Relaxed point defects in BiAlS3 (Ama2)

Each is one defect in a periodic cell, named by the atoms that it adds and removes. Nearby atoms may have rearranged, and its site needn't be the most stable one. Unless it was free, the lattice is the bulk crystal's, which may come from another functional.

One interstitial Ni atom (Al10Bi10NiS30, charge +2, atomic moments summing to 1.8 μB), loosely relaxed in r2SCAN+rVV10:
51
Lattice="7.7432 0 -6.2193 3.8716 10.6615 3.1097 3.8716 0 12.4387" pbc="T T T"
Al 6.784 2.245 -2.713
S 6.754 4.351 -1.93
S 4.812 1.43 -1.783
S 8.777 1.461 -1.791
S 8.794 8.747 -1.742
Ni 10.633 10.035 -1.144
Bi 4.879 3.426 0.013
Bi 8.722 3.458 -0.025
Al 8.668 8.249 0.417
S 10.65 9.244 1.133
S 2.939 1.91 1.265
S 6.837 1.986 1.287
S 4.839 6.144 1.303
S 6.734 9.136 1.318
S 8.59 6.19 1.355
Bi 2.903 7.011 3.019
Bi 10.668 6.939 3.147
Bi 6.794 7.159 3.13
Al 2.95 2.363 3.444
Al 10.673 2.439 3.411
Al 6.836 2.404 3.464
S 2.964 4.43 4.345
S 4.9 1.489 4.356
S 8.776 1.475 4.358
S 10.69 4.494 4.386
S 8.769 8.525 4.405
S 12.538 8.539 4.389
S 6.933 4.432 4.492
S 4.746 8.775 4.467
Bi 4.847 3.461 6.21
Bi 8.723 3.355 6.255
Al 4.87 8.206 6.615
Al 8.746 8.181 6.595
Al 12.601 8.184 6.577
S 2.912 1.99 7.469
S 6.786 1.962 7.506
S 4.848 6.143 7.492
S 12.624 6.106 7.5
S 6.813 9.076 7.527
S 10.675 9.089 7.5
S 10.662 1.605 7.585
S 8.81 6.131 7.586
Bi 10.645 7.069 9.293
Bi 6.78 7.145 9.395
Al 6.782 2.356 9.696
S 4.819 1.454 10.564
S 8.742 8.591 10.611
S 6.701 4.379 10.723
Bi 4.884 3.342 12.469
Al 8.698 8.208 12.793
S 6.772 9.102 13.709

One interstitial Ni atom (Al10Bi10NiS30, charge +4, atomic moments summing to 3.1 μB), loosely relaxed in r2SCAN+rVV10:
51
Lattice="7.7432 0 -6.2193 3.8716 10.6615 3.1097 3.8716 0 12.4387" pbc="T T T"
Al 6.78 2.177 -2.787
Ni 10.607 10.055 -2.421
S 6.76 4.311 -2.039
S 4.787 1.433 -1.867
S 8.773 1.467 -1.827
S 8.841 8.766 -1.762
Bi 4.878 3.419 -0.075
Bi 8.663 3.484 -0.069
Al 8.734 8.411 0.467
S 2.952 1.908 1.188
S 6.824 2.006 1.243
S 4.784 6.188 1.281
S 6.729 9.22 1.343
S 8.644 6.31 1.383
S 10.626 9.264 1.455
Bi 2.858 6.821 3.028
Bi 6.766 7.211 3.117
Bi 10.636 7.187 3.207
Al 2.943 2.327 3.369
Al 6.817 2.445 3.426
Al 10.65 2.502 3.387
S 8.755 1.536 4.325
S 2.957 4.404 4.291
S 4.887 1.545 4.355
S 10.692 4.525 4.396
S 4.659 8.801 4.443
S 6.91 4.482 4.462
S 8.674 8.622 4.466
S 12.52 8.714 4.531
Bi 4.873 3.507 6.226
Bi 8.749 3.464 6.183
Al 4.743 8.349 6.66
Al 8.656 8.268 6.668
Al 12.501 8.325 6.72
S 6.771 2.024 7.442
S 2.906 2.069 7.424
S 10.653 1.605 7.465
S 4.74 6.24 7.518
S 12.531 6.19 7.534
S 6.717 9.174 7.568
S 10.572 9.181 7.63
S 8.699 6.219 7.666
S 14.472 9.209 7.717
Bi 10.538 7.147 9.383
Bi 6.67 7.23 9.433
Al 6.761 2.397 9.634
S 4.802 1.499 10.517
S 6.697 4.415 10.679
S 8.618 8.675 10.699
Bi 4.873 3.379 12.403
Al 8.673 8.316 12.887

One interstitial Ni atom (Al10Bi10NiS30), loosely relaxed in r2SCAN+rVV10:
51
Lattice="7.7432 0 -6.2193 3.8716 10.6615 3.1097 3.8716 0 12.4387" pbc="T T T"
Bi 10.62 7.278 -3.017
Al 6.79 2.413 -2.771
S 4.853 1.517 -1.856
S 6.791 4.475 -1.855
S 8.741 1.543 -1.84
Ni 10.599 8.922 -0.914
Bi 4.851 3.516 -0.005
Bi 8.727 3.508 0.002
Al 8.624 8.318 0.405
S 2.926 2.037 1.288
S 6.796 2.031 1.282
S 4.818 6.178 1.261
S 8.629 6.247 1.319
S 6.7 9.187 1.337
S 10.63 9.246 1.34
Bi 6.709 7.143 3.11
Bi 10.621 7.165 3.123
Al 10.665 2.436 3.448
Al 6.801 2.448 3.456
Al 2.931 2.468 3.459
S 4.864 1.549 4.372
S 8.731 1.522 4.373
S 2.936 4.512 4.409
S 6.826 4.492 4.412
S 10.66 4.484 4.392
S 8.672 8.619 4.41
S 12.557 8.666 4.396
S 4.885 8.879 4.459
Bi 4.861 3.519 6.222
Bi 8.737 3.456 6.249
Al 8.711 8.241 6.588
Al 12.575 8.234 6.569
Al 4.87 8.3 6.62
S 2.92 2.026 7.49
S 6.788 1.996 7.495
S 10.68 1.96 7.499
S 4.843 6.231 7.509
S 8.728 6.189 7.549
S 12.572 6.174 7.482
S 6.805 9.176 7.545
S 10.646 9.153 7.482
S 14.496 9.174 7.476
Bi 10.649 7.136 9.297
Bi 6.773 7.202 9.385
Al 6.79 2.421 9.67
S 4.849 1.522 10.58
S 6.785 4.475 10.61
S 8.727 8.659 10.622
S 12.46 8.862 10.669
Bi 4.853 3.503 12.436
Al 8.684 8.242 12.795

One interstitial Ni atom (Al10Bi10NiS30, charge -2), relaxed in r2SCAN+rVV10:
51
Lattice="7.7432 0 -6.2193 3.8716 10.6615 3.1097 3.8716 0 12.4387" pbc="T T T"
Bi 10.322 7.366 -2.843
Al 6.804 2.462 -2.631
S 8.684 1.408 -1.789
S 4.879 1.537 -1.738
S 6.876 4.492 -1.638
Ni 8.707 5.951 -1.195
Al 8.691 8.081 -0.145
Bi 4.883 3.602 0.118
Bi 8.704 3.23 0.283
S 10.601 8.942 1.037
S 6.821 8.961 1.079
S 8.696 5.964 1.161
S 4.647 6.196 1.274
S 6.676 1.852 1.442
S 2.868 2.176 1.411
Bi 6.7 7.023 2.923
Bi 10.627 7.098 2.979
Al 6.73 2.285 3.612
Al 10.666 2.274 3.631
Al 2.834 2.447 3.6
S 12.572 8.591 4.196
S 8.677 8.473 4.275
S 4.915 8.573 4.35
S 6.657 4.394 4.44
S 10.638 4.415 4.392
S 4.741 1.475 4.501
S 8.689 1.5 4.546
S 2.805 4.474 4.595
Bi 4.78 3.467 6.344
Bi 8.67 3.629 6.276
Bi 12.588 3.685 6.305
Al 12.577 8.38 6.427
Al 4.906 8.13 6.495
Al 8.827 8.17 6.479
S 10.642 9.323 7.191
S 12.596 6.347 7.426
S 6.842 9.062 7.384
S 4.945 6.104 7.479
S 8.868 6.175 7.535
S 6.802 2.073 7.628
S 10.654 2.221 7.609
S 2.957 1.797 7.683
Bi 6.906 7.17 9.287
Bi 10.968 7.363 9.573
Al 6.815 2.434 9.809
S 12.578 9.417 10.403
S 8.734 8.67 10.587
S 6.864 4.509 10.705
S 4.916 1.54 10.787
Al 8.596 8.25 12.753
S 6.742 9.355 13.451

One interstitial Ni atom (Al10Bi10NiS30, charge -4), loosely relaxed in r2SCAN+rVV10:
51
Lattice="7.7432 0 -6.2193 3.8716 10.6615 3.1097 3.8716 0 12.4387" pbc="T T T"
Bi 10.545 7.227 -2.896
Al 6.819 2.49 -2.591
S 4.852 1.587 -1.73
S 8.709 1.566 -1.66
S 8.729 8.754 -1.68
S 6.791 4.526 -1.649
Bi 4.78 3.626 0.184
Bi 8.757 3.616 0.177
Al 8.73 8.299 0.462
S 6.726 2.072 1.306
S 2.904 2.04 1.408
S 8.632 6.254 1.411
S 6.72 9.147 1.382
S 10.71 9.203 1.409
S 4.933 6.201 1.619
Ni 8.7 10.179 1.922
Bi 10.715 7.31 3.348
Bi 6.915 7.3 3.396
Al 6.819 2.276 3.524
Al 10.624 2.277 3.529
Al 2.939 2.325 3.592
S 8.754 9.38 4.042
S 8.717 1.255 4.211
S 6.805 4.326 4.383
S 10.65 4.336 4.401
S 4.87 1.443 4.487
S 2.973 4.401 4.506
S 12.76 8.374 4.486
S 4.778 8.704 4.459
S 8.594 6.664 5.743
Bi 12.541 3.609 6.207
Al 8.607 8.815 6.24
Bi 4.939 3.611 6.293
Bi 8.657 3.438 6.522
Al 12.47 8.098 6.627
Al 4.91 8.315 6.66
S 4.494 6.251 7.426
S 6.765 9.336 7.401
S 2.978 2.055 7.541
S 10.542 9.085 7.511
S 6.777 1.834 7.627
S 12.494 6.074 7.638
S 14.417 9.022 7.583
S 10.7 2.056 7.692
Bi 7.729 5.896 8.158
Bi 10.282 7.13 9.423
Al 6.732 2.361 9.776
S 6.748 4.454 10.599
S 4.837 1.41 10.683
S 8.465 8.418 10.792
Al 8.688 8.149 12.93

One interstitial Ni atom (Al10Bi10NiS30, charge -3, atomic moments summing to 0.7 μB), relaxed in r2SCAN+rVV10:
51
Lattice="7.7432 0 -6.2193 3.8716 10.6615 3.1097 3.8716 0 12.4387" pbc="T T T"
Bi 10.217 7.439 -2.788
Al 6.802 2.481 -2.637
S 8.684 1.428 -1.8
S 4.887 1.528 -1.76
S 6.87 4.508 -1.637
Ni 8.697 5.955 -1.13
Al 8.685 8.099 -0.048
Bi 4.866 3.625 0.1
Bi 8.693 3.255 0.28
S 10.634 8.931 1.102
S 6.782 8.962 1.142
S 8.675 5.974 1.211
S 4.619 6.202 1.256
S 6.655 1.866 1.434
S 2.858 2.226 1.413
Bi 6.622 7.058 2.981
Bi 10.665 7.058 2.984
Al 10.681 2.183 3.579
Al 6.728 2.275 3.605
Al 2.828 2.483 3.595
S 12.581 8.574 4.2
S 10.64 4.342 4.295
S 8.689 8.414 4.282
S 6.652 4.381 4.435
S 4.978 8.7 4.39
S 4.732 1.484 4.485
S 8.685 1.477 4.528
S 2.798 4.502 4.61
Bi 12.588 3.719 6.196
Bi 4.783 3.478 6.336
Bi 8.695 3.631 6.255
Al 12.556 8.276 6.422
Al 4.93 8.145 6.503
Al 8.843 8.143 6.491
S 10.659 9.303 7.157
S 12.559 6.184 7.295
S 14.42 9.308 7.252
S 6.873 9.066 7.402
S 4.987 6.107 7.469
S 8.882 6.16 7.545
S 2.942 1.756 7.624
S 6.828 2.074 7.573
S 10.664 2.26 7.606
Bi 6.971 7.212 9.321
Bi 11.074 7.422 9.642
Al 6.814 2.377 9.764
S 6.873 4.47 10.627
S 8.692 8.788 10.613
S 12.59 9.54 10.645
S 4.93 1.425 10.661
Al 8.567 8.266 12.756

One interstitial Ni atom (Al10Bi10NiS30, charge -1, atomic moments summing to 0.6 μB), loosely relaxed in r2SCAN+rVV10:
51
Lattice="7.7432 0 -6.2193 3.8716 10.6615 3.1097 3.8716 0 12.4387" pbc="T T T"
Bi 10.414 7.372 -2.907
Al 6.798 2.485 -2.661
S 8.687 1.437 -1.806
S 4.878 1.559 -1.751
S 6.878 4.521 -1.67
Ni 8.719 5.844 -1.144
Al 8.704 8.107 -0.052
Bi 4.872 3.585 0.098
Bi 8.706 3.182 0.262
S 8.709 6.028 1.099
S 6.818 8.996 1.108
S 10.626 8.986 1.053
S 4.659 6.202 1.312
S 6.68 1.85 1.417
S 2.872 2.155 1.37
Bi 6.732 7.055 2.938
Bi 10.641 7.126 2.977
Al 6.731 2.317 3.586
Al 10.658 2.313 3.592
Al 2.847 2.461 3.56
S 8.704 8.492 4.315
S 4.931 8.605 4.329
S 12.556 8.607 4.263
S 6.675 4.412 4.438
S 10.626 4.438 4.373
S 4.751 1.491 4.481
S 8.69 1.506 4.518
S 2.813 4.492 4.55
Bi 4.783 3.471 6.316
Bi 8.68 3.594 6.273
Bi 12.578 3.644 6.282
Al 4.905 8.153 6.486
Al 8.795 8.163 6.512
Al 12.575 8.322 6.476
S 10.641 9.254 7.309
S 6.829 9.076 7.403
S 4.942 6.122 7.467
S 12.582 6.3 7.483
S 6.791 2.074 7.604
S 10.652 2.18 7.585
S 8.863 6.175 7.587
S 2.958 1.79 7.652
Bi 6.862 7.167 9.297
Bi 10.867 7.381 9.517
Al 6.808 2.447 9.786
S 12.583 9.303 10.447
S 8.698 8.693 10.597
S 4.898 1.544 10.748
S 6.845 4.515 10.699
Al 8.628 8.24 12.764
S 6.747 9.283 13.544

One interstitial Ni atom (Al10Bi10NiS30, charge +1, atomic moments summing to 0.9 μB), loosely relaxed in r2SCAN+rVV10:
51
Lattice="7.7432 0 -6.2193 3.8716 10.6615 3.1097 3.8716 0 12.4387" pbc="T T T"
Bi 10.609 7.287 -3.114
Al 6.795 2.479 -2.734
S 4.876 1.549 -1.803
S 8.741 1.511 -1.836
S 6.859 4.496 -1.735
Bi 4.853 3.54 0.019
Ni 10.633 5.536 -0.01
Bi 8.703 3.299 0.136
Al 8.726 8.323 0.294
S 8.817 6.22 1.134
S 6.769 9.141 1.248
S 10.648 9.23 1.241
S 6.735 1.945 1.336
S 2.911 2.053 1.295
S 4.818 6.229 1.322
Bi 6.728 7.221 3.144
Bi 10.631 7.306 3.155
Al 2.913 2.435 3.47
Al 6.769 2.428 3.503
Al 10.659 2.375 3.493
S 10.643 4.474 4.344
S 2.919 4.569 4.277
S 4.888 8.743 4.346
S 4.814 1.493 4.404
S 8.702 1.524 4.42
S 6.718 4.469 4.449
S 8.693 8.715 4.398
S 12.567 8.738 4.388
Bi 8.721 3.535 6.209
Bi 4.87 3.305 6.353
Al 4.824 8.306 6.532
Al 8.702 8.256 6.576
Al 12.567 8.306 6.568
S 4.707 6.204 7.354
S 6.841 1.952 7.548
S 10.664 2.064 7.529
S 8.697 6.211 7.535
S 12.599 6.25 7.5
S 6.755 9.142 7.496
S 10.622 9.168 7.491
S 2.919 1.792 7.565
Bi 10.675 7.159 9.323
Bi 6.768 7.212 9.375
Al 6.81 2.434 9.718
S 4.876 1.538 10.647
S 6.82 4.504 10.627
S 8.669 8.622 10.577
S 12.551 8.79 10.572
Bi 4.845 3.526 12.46
Al 8.689 8.25 12.774
S 6.775 9.224 13.662

One interstitial Ni atom (Al10Bi10NiS30, charge +3, atomic moments summing to 2.4 μB), relaxed in r2SCAN+rVV10:
51
Lattice="7.7432 0 -6.2193 3.8716 10.6615 3.1097 3.8716 0 12.4387" pbc="T T T"
Al 6.786 2.141 -2.634
S 6.747 4.288 -1.931
S 8.788 8.775 -1.782
S 4.778 1.404 -1.729
S 8.815 1.452 -1.719
Ni 10.629 9.955 -1.348
Bi 4.875 3.405 0.026
Bi 8.732 3.47 -0.006
Al 8.665 8.363 0.422
S 10.645 9.442 0.978
S 2.951 1.866 1.299
S 6.851 1.996 1.302
S 4.844 6.142 1.28
S 8.631 6.287 1.333
S 6.705 9.17 1.318
Bi 2.905 6.92 2.936
Bi 6.82 7.183 3.11
Bi 10.673 6.87 3.219
Al 10.68 2.402 3.421
Al 2.963 2.353 3.471
Al 6.857 2.403 3.485
S 2.982 4.433 4.341
S 4.923 1.505 4.396
S 8.785 1.455 4.381
S 10.714 4.455 4.417
S 8.764 8.556 4.385
S 12.519 8.558 4.371
S 4.74 8.793 4.438
S 6.981 4.436 4.523
Bi 4.859 3.464 6.238
Bi 8.73 3.341 6.268
Al 8.739 8.206 6.58
Al 12.593 8.203 6.562
Al 4.857 8.307 6.633
S 2.928 1.992 7.473
S 6.788 1.968 7.528
S 12.625 6.096 7.461
S 4.767 6.233 7.471
S 6.822 9.112 7.531
S 10.672 9.075 7.511
S 8.784 6.139 7.555
S 10.66 1.495 7.653
Bi 10.608 7.027 9.269
Bi 6.749 7.169 9.384
Al 6.777 2.352 9.724
S 4.819 1.423 10.58
S 8.742 8.58 10.587
S 6.665 4.373 10.76
Bi 4.91 3.282 12.496
Al 8.689 8.218 12.773
S 6.766 9.094 13.704

One interstitial Fe atom (Al10Bi10FeS30, charge +2, atomic moments summing to 3.8 μB), loosely relaxed in r2SCAN+rVV10:
51
Lattice="7.7432 0 -6.2193 3.8716 10.6615 3.1097 3.8716 0 12.4387" pbc="T T T"
Al 6.804 2.436 -2.798
S 4.878 1.488 -1.876
S 8.746 1.553 -1.84
S 6.824 4.478 -1.846
S 8.932 8.193 -1.665
Fe 10.593 6.824 -0.297
Bi 4.849 3.445 -0.053
Bi 8.671 3.394 0.092
Al 8.555 8.335 0.51
S 4.969 6.177 1.132
S 6.759 1.945 1.308
S 2.926 2.084 1.339
S 8.797 6.216 1.327
S 10.62 9.151 1.297
S 6.685 9.226 1.376
Bi 2.88 6.826 2.637
Bi 6.715 7.127 3.249
Bi 10.635 7.264 3.278
Al 10.655 2.412 3.441
Al 2.923 2.516 3.508
Al 6.789 2.464 3.466
S 8.716 1.532 4.377
S 4.841 1.573 4.398
S 6.783 4.507 4.437
S 10.662 4.472 4.366
S 12.573 8.842 4.365
S 2.931 4.584 4.531
S 4.645 8.273 4.502
S 8.612 8.686 4.459
Bi 8.763 3.468 6.229
Bi 4.91 3.392 6.334
Al 12.533 8.39 6.525
Al 8.721 8.299 6.645
Al 4.94 8.361 6.699
S 12.446 6.224 7.267
S 2.913 1.925 7.497
S 6.839 1.905 7.482
S 10.68 1.957 7.477
S 4.698 6.246 7.496
S 10.644 9.211 7.545
S 8.651 6.233 7.558
S 6.809 9.235 7.598
Bi 10.624 7.083 9.305
Bi 6.798 7.24 9.454
Al 6.808 2.393 9.647
S 4.858 1.493 10.558
S 6.806 4.455 10.571
S 8.75 8.673 10.587
Bi 4.847 3.435 12.388
Al 8.716 8.304 12.771
S 6.769 9.135 13.699

One interstitial Fe atom (Al10Bi10FeS30, charge +4, atomic moments summing to 2.1 μB), loosely relaxed in r2SCAN+rVV10:
51
Lattice="7.7432 0 -6.2193 3.8716 10.6615 3.1097 3.8716 0 12.4387" pbc="T T T"
Al 6.749 2.241 -2.614
S 6.693 4.373 -1.887
S 8.775 9.046 -1.75
S 4.764 1.445 -1.717
S 8.761 1.528 -1.692
Fe 10.716 10.025 -1.374
Bi 8.69 3.539 0.029
Bi 4.836 3.414 0.083
Al 8.593 8.499 0.416
S 10.692 9.525 0.807
S 2.896 1.88 1.321
S 6.831 2.023 1.323
S 4.833 6.207 1.279
S 8.677 6.42 1.318
S 6.669 9.256 1.383
Bi 2.891 6.916 2.915
Bi 6.834 7.205 3.116
Bi 10.668 6.897 3.313
Al 10.645 2.43 3.442
Al 2.925 2.401 3.49
Al 6.822 2.447 3.506
S 8.75 1.516 4.421
S 4.884 1.554 4.418
S 2.942 4.485 4.351
S 8.741 8.595 4.42
S 12.512 8.643 4.371
S 6.927 4.499 4.518
S 10.69 4.481 4.463
S 4.781 8.813 4.503
Bi 8.682 3.437 6.274
Bi 4.827 3.491 6.275
Al 8.762 8.282 6.624
Al 12.586 8.307 6.575
Al 4.953 8.321 6.683
S 12.615 6.166 7.434
S 2.885 2.034 7.485
S 6.763 2.02 7.548
S 10.684 9.165 7.548
S 14.496 9.171 7.521
S 8.808 6.209 7.606
S 4.777 6.286 7.566
S 6.854 9.186 7.599
S 10.567 1.565 7.661
Bi 10.611 7.096 9.293
Bi 6.791 7.247 9.461
Al 6.741 2.389 9.747
S 4.784 1.457 10.606
S 8.781 8.673 10.624
S 6.635 4.406 10.801
Bi 4.875 3.324 12.507
Al 8.675 8.312 12.808

One interstitial Fe atom (Al10Bi10FeS30, atomic moments summing to 2.1 μB), loosely relaxed in r2SCAN+rVV10:
51
Lattice="7.7432 0 -6.2193 3.8716 10.6615 3.1097 3.8716 0 12.4387" pbc="T T T"
Bi 10.663 7.133 -3.038
Al 6.818 2.471 -2.931
S 8.695 1.45 -2.085
S 4.918 1.548 -1.971
S 6.898 4.458 -1.873
S 8.694 8.599 -1.772
Bi 8.77 3.327 -0.076
Bi 4.938 3.539 -0.09
Al 8.726 8.044 0.365
S 6.772 1.886 1.142
S 2.833 2.152 1.079
S 8.531 5.95 1.173
S 6.856 9.102 1.293
S 4.929 6.169 1.449
S 10.612 8.685 1.457
Fe 10.625 6.308 2.278
Al 10.714 2.299 3.168
Bi 6.906 7.213 3.19
Al 2.872 2.42 3.288
Al 6.776 2.357 3.301
S 10.685 4.462 3.743
S 4.805 1.44 4.121
S 6.694 4.407 4.244
S 8.768 1.577 4.258
S 2.897 4.422 4.31
S 4.889 8.585 4.454
Bi 10.557 7.338 4.617
S 8.576 9.098 4.668
S 12.56 9.075 4.655
Bi 8.74 3.638 6.006
Bi 4.809 3.414 6.076
Al 4.784 8.1 6.612
Al 8.556 8.548 6.826
Al 12.637 8.513 6.797
S 2.971 1.68 7.278
S 6.942 2.132 7.338
S 10.677 2.163 7.311
S 4.972 5.983 7.367
S 12.601 6.337 7.475
S 8.534 6.391 7.588
S 6.524 9.233 7.68
S 10.612 9.289 7.742
Bi 6.543 7.213 9.421
Bi 10.579 7.167 9.364
Al 6.893 2.486 9.537
S 4.935 1.586 10.428
S 6.933 4.519 10.508
S 8.602 8.531 10.73
Bi 4.872 3.624 12.223
Al 8.735 8.207 12.918
S 6.895 9.232 13.911

One interstitial Fe atom (Al10Bi10FeS30, charge -2, atomic moments summing to 2.1 μB), relaxed in r2SCAN+rVV10:
51
Lattice="7.7432 0 -6.2193 3.8716 10.6615 3.1097 3.8716 0 12.4387" pbc="T T T"
Al 6.754 2.411 -2.765
S 4.818 1.511 -1.857
S 8.638 8.443 -1.853
S 8.675 1.509 -1.849
S 6.772 4.448 -1.788
Bi 4.793 3.514 -0.01
Bi 8.729 3.516 0.01
Al 8.819 8.176 0.338
S 10.654 9.256 1.056
S 2.827 2.009 1.21
S 6.754 1.968 1.189
S 6.866 9.066 1.257
S 5.023 6.107 1.439
S 8.993 6.182 1.385
Fe 11.189 6.996 1.862
Bi 2.954 7.125 3.174
Bi 6.928 7.295 3.229
Al 2.864 2.335 3.393
Al 6.761 2.281 3.377
Al 10.609 2.253 3.428
S 4.803 1.365 4.198
S 6.738 4.338 4.272
S 10.563 4.323 4.281
S 2.895 4.37 4.34
S 4.932 8.81 4.258
S 8.672 1.394 4.356
Bi 10.811 7.323 4.389
S 8.677 9.013 4.486
S 12.659 9.209 4.71
Bi 4.846 3.368 6.128
Bi 8.664 3.546 6.14
Bi 12.55 3.572 6.136
Al 4.843 8.38 6.437
Al 8.632 8.375 6.634
S 5.067 6.092 6.755
Al 12.636 8.423 6.766
S 8.636 6.229 7.337
S 2.866 1.912 7.465
S 6.777 1.951 7.498
S 10.624 2.093 7.491
S 12.704 6.265 7.478
S 6.685 9.266 7.473
S 10.586 9.175 7.664
Bi 5.95 7.223 9.165
Bi 10.42 7.078 9.317
Al 6.756 2.408 9.656
S 6.763 4.475 10.535
S 4.841 1.483 10.594
S 8.581 8.412 10.685
Al 8.787 8.105 12.83
S 6.935 9.12 13.855

One interstitial Fe atom (Al10Bi10FeS30, charge -4, atomic moments summing to 3.6 μB), relaxed in r2SCAN+rVV10:
51
Lattice="7.7432 0 -6.2193 3.8716 10.6615 3.1097 3.8716 0 12.4387" pbc="T T T"
Bi 10.721 7.798 -2.989
Al 6.878 2.369 -2.519
S 8.811 1.43 -1.784
S 6.746 4.433 -1.71
S 4.935 1.501 -1.519
Fe 10.842 5.44 -0.749
S 8.893 6.541 -0.267
Al 8.819 8.778 -0.001
Bi 4.987 3.53 0.24
Bi 9.059 3.579 0.536
S 6.853 9.104 1.164
S 10.585 9.394 1.187
S 2.991 1.78 1.314
S 4.774 6.328 1.286
S 6.739 1.92 1.583
S 10.659 1.733 1.666
Bi 9.738 6.003 2.325
Bi 6.92 7.029 3.216
Al 2.895 2.322 3.486
S 3.118 4.524 3.465
Al 6.726 2.396 3.714
Al 10.648 2.336 3.799
S 12.29 8.446 4.34
S 4.85 9.317 4.264
S 8.749 8.452 4.481
S 6.727 4.433 4.633
S 10.66 4.415 4.626
S 4.76 1.528 4.663
S 8.663 1.481 4.669
Al 4.708 8.673 6.39
Bi 4.674 3.443 6.542
Bi 8.655 3.453 6.521
Al 12.515 8.238 6.496
Al 8.637 8.157 6.615
S 4.857 6.44 6.656
S 6.725 9.148 7.53
S 10.581 9.134 7.463
S 12.645 6.318 7.621
S 10.677 2.035 7.707
S 8.767 6.186 7.72
S 6.963 1.79 7.861
Bi 6.477 7.218 9.363
Bi 10.74 7.205 9.373
Al 6.888 2.372 9.964
S 12.526 9.357 10.276
S 8.544 8.577 10.515
S 6.82 4.459 10.809
S 4.901 1.512 10.901
Bi 4.982 3.464 12.737
Al 8.758 8.266 12.711
S 6.771 9.299 13.463

One interstitial Fe atom (Al10Bi10FeS30, charge -3, atomic moments summing to 4.3 μB), relaxed in r2SCAN+rVV10:
51
Lattice="7.7432 0 -6.2193 3.8716 10.6615 3.1097 3.8716 0 12.4387" pbc="T T T"
Al 6.743 2.374 -2.757
S 8.728 8.472 -1.985
S 8.649 1.431 -1.887
S 4.831 1.5 -1.83
S 6.796 4.425 -1.797
Bi 8.711 3.517 0.012
Bi 4.824 3.629 0.024
Al 8.656 8.191 0.217
S 6.823 9.282 0.936
S 10.594 9.12 1.019
S 8.742 6.12 1.131
S 6.712 2.013 1.22
S 2.803 2.123 1.199
S 5.129 6.111 1.449
Fe 10.817 6.87 1.77
Bi 3.099 7.092 3.105
Al 10.59 2.192 3.406
Al 2.811 2.309 3.402
Al 6.734 2.253 3.415
Bi 7.241 7.634 3.69
S 10.493 4.288 4.192
S 4.752 1.354 4.262
S 6.683 4.313 4.292
S 2.87 4.35 4.344
S 5.003 8.913 4.29
S 8.656 1.365 4.373
Bi 11.024 7.132 4.419
S 12.686 9.29 4.645
S 8.677 9.498 4.727
Bi 4.828 3.357 6.134
Bi 8.616 3.58 6.112
Bi 12.506 3.598 6.117
Al 4.858 8.391 6.44
Al 8.59 8.43 6.661
Al 12.673 8.408 6.677
S 4.997 6.148 6.942
S 8.655 6.245 7.296
S 2.863 1.858 7.451
S 6.771 1.952 7.486
S 10.607 2.135 7.486
S 12.828 6.26 7.49
S 10.63 9.136 7.65
S 6.609 9.178 7.65
Bi 10.545 7.06 9.261
Bi 6.111 7.061 9.395
Al 6.768 2.311 9.667
S 6.768 4.413 10.513
S 4.819 1.472 10.623
S 8.538 8.179 10.624
Al 8.884 8.086 12.807
S 6.98 9.081 13.79

One interstitial Fe atom (Al10Bi10FeS30, charge -1, atomic moments summing to 2.9 μB), loosely relaxed in r2SCAN+rVV10:
51
Lattice="7.7432 0 -6.2193 3.8716 10.6615 3.1097 3.8716 0 12.4387" pbc="T T T"
Al 6.744 2.422 -2.778
S 4.809 1.52 -1.866
S 8.659 1.502 -1.862
S 8.651 8.498 -1.865
S 6.768 4.453 -1.787
Bi 4.799 3.49 -0.009
Bi 8.723 3.481 0
Al 8.783 8.177 0.314
S 10.671 9.197 1.054
S 2.824 2.001 1.212
S 6.74 1.966 1.192
S 6.847 9.072 1.231
S 8.958 6.177 1.336
S 5.003 6.112 1.436
Fe 11.127 7.006 1.867
Bi 2.964 7.149 3.184
Bi 6.909 7.272 3.187
Al 6.753 2.296 3.379
Al 10.624 2.268 3.407
Al 2.843 2.356 3.393
S 4.786 1.396 4.241
S 4.956 8.851 4.235
S 6.722 4.349 4.282
S 10.596 4.34 4.261
S 2.876 4.387 4.346
S 8.679 1.42 4.353
Bi 10.799 7.313 4.473
S 8.715 8.974 4.515
S 12.66 9.151 4.683
Bi 4.822 3.364 6.124
Bi 8.671 3.526 6.125
Bi 12.541 3.536 6.132
Al 4.868 8.394 6.39
Al 8.643 8.38 6.677
S 5.054 6.136 6.789
Al 12.64 8.438 6.774
S 2.873 1.882 7.45
S 8.621 6.241 7.396
S 6.785 1.973 7.471
S 10.62 2.075 7.476
S 12.706 6.28 7.498
S 6.658 9.231 7.552
S 10.596 9.196 7.677
Bi 6.16 7.156 9.183
Bi 10.471 7.075 9.308
Al 6.754 2.423 9.636
S 6.751 4.485 10.538
S 4.85 1.479 10.577
S 8.568 8.374 10.671
Al 8.756 8.115 12.832
S 6.923 9.141 13.865

One interstitial Fe atom (Al10Bi10FeS30, charge +1, atomic moments summing to 2.9 μB), loosely relaxed in r2SCAN+rVV10:
51
Lattice="7.7432 0 -6.2193 3.8716 10.6615 3.1097 3.8716 0 12.4387" pbc="T T T"
Bi 10.628 7.149 -3.006
Al 6.81 2.462 -2.945
S 8.693 1.443 -2.1
S 4.909 1.538 -1.983
S 6.886 4.463 -1.911
S 8.693 8.633 -1.73
Bi 8.743 3.311 -0.108
Bi 4.969 3.516 -0.11
Al 8.671 8.065 0.405
S 6.786 1.857 1.125
S 2.858 2.109 1.058
S 8.497 5.954 1.174
S 6.82 9.128 1.332
S 4.891 6.198 1.45
S 10.598 8.627 1.52
Fe 10.631 6.257 2.143
Al 10.708 2.348 3.165
Bi 6.804 7.2 3.2
Al 2.874 2.407 3.268
Al 6.781 2.366 3.275
S 10.692 4.52 3.772
S 4.813 1.438 4.105
S 8.776 1.59 4.238
S 6.711 4.404 4.241
S 2.894 4.412 4.288
S 4.849 8.614 4.491
Bi 10.568 7.341 4.618
S 8.59 9.047 4.65
S 12.577 9.011 4.641
Bi 4.812 3.403 6.035
Bi 8.726 3.579 6.043
Al 4.808 8.119 6.654
Al 12.663 8.526 6.817
Al 8.554 8.582 6.839
S 2.959 1.716 7.279
S 6.932 2.097 7.328
S 10.676 2.109 7.304
S 5.012 5.986 7.357
S 12.59 6.351 7.485
S 8.574 6.416 7.58
S 6.543 9.257 7.708
S 10.627 9.3 7.729
Bi 6.651 7.204 9.437
Bi 10.615 7.186 9.376
Al 6.891 2.492 9.526
S 4.919 1.613 10.413
S 6.934 4.511 10.526
S 8.623 8.575 10.727
Bi 4.885 3.577 12.268
Al 8.718 8.24 12.922
S 6.889 9.257 13.936
